Relaxed structures from a DFT study of the reaction GeH4(g) → GeH3* + H* (dissociative adsorption) at two bonded surface atoms (bare Ge and bare Ge) on otherwise H-covered Si(110)

They can include metastable forms and reference structures, such as a clean host or a free molecule. Learned potentials proposed many of the starting structures, and made any amorphous part.

A slab (Ge3H26Si58), relaxed in r2SCAN+rVV10 with the first 24 atoms held:
87
Lattice="11.5311 0 0 0 10.8716 0 0 0 25" pbc="T T F"
H 0 0.499 6
H 3.844 0.499 6
H 7.687 0.499 6
H 1.922 3.578 6
H 5.766 3.578 6
H 9.609 3.578 6
H 0 5.934 6
H 3.844 5.934 6
H 7.687 5.934 6
H 1.922 9.014 6
H 5.766 9.014 6
H 9.609 9.014 6
Si 0 1.359 7.217
Si 3.844 1.359 7.217
Si 7.687 1.359 7.217
Si 1.922 2.718 7.217
Si 5.766 2.718 7.217
Si 9.609 2.718 7.217
Si 0 6.795 7.217
Si 3.844 6.795 7.217
Si 7.687 6.795 7.217
Si 1.922 8.154 7.217
Si 5.766 8.154 7.217
Si 9.609 8.154 7.217
Si -0.001 0 9.129
Si 3.842 0.004 9.14
Si 1.924 4.073 9.131
Si 5.765 4.084 9.122
Si 9.612 4.079 9.129
Si 0.006 5.435 9.131
Si 3.84 5.437 9.129
Si 7.689 5.436 9.13
Si 1.922 9.516 9.129
Si 5.761 9.514 9.131
Si 9.609 9.513 9.129
Si 7.685 10.868 9.127
Si 0.004 1.357 11.048
Si 7.687 1.357 11.045
Si 5.756 2.708 11.029
Si 9.611 2.713 11.042
Si 3.834 6.804 11.042
Si 7.681 6.797 11.047
Si 9.614 8.143 11.04
Si 3.84 1.345 11.079
Si 1.926 2.716 11.052
Si 0.008 6.793 11.052
Si 1.922 8.172 11.057
Si 5.759 8.157 11.052
Si 5.744 4.115 12.929
Si 7.697 10.835 12.941
Si 0.007 0.008 12.974
Si 1.917 4.048 12.986
Si 9.609 4.074 12.957
Si 0.007 5.426 12.968
Si 3.811 5.445 12.957
Si 7.693 5.432 12.965
Si 1.947 9.542 12.979
Si 5.749 9.514 12.974
Si 9.632 9.501 12.954
Si 3.868 0.058 13.057
Ge 5.587 2.412 14.599
Si 7.703 1.337 14.849
Si 11.526 1.387 14.878
Si 1.958 2.667 14.886
Si 9.597 2.712 14.865
Si 0.005 6.799 14.872
Si 3.833 6.809 14.87
Si 7.693 6.806 14.868
Si 5.765 8.14 14.884
Si 9.617 8.143 14.868
Si 1.917 8.158 14.878
Ge 3.72 1.043 15.333
H 5.784 3.828 16.046
H 7.651 0.476 16.071
H 11.501 0.501 16.084
H 1.87 3.583 16.07
H 9.567 3.583 16.081
H 0.006 5.936 16.093
H 3.813 5.923 16.076
H 7.72 5.931 16.083
H 1.908 9.005 16.109
H 5.776 8.999 16.107
H 9.607 9.018 16.081
Ge 6.002 3.901 17.595
H 7.45 3.529 17.851
H 5.696 5.329 18.007
H 5.037 2.9 18.205
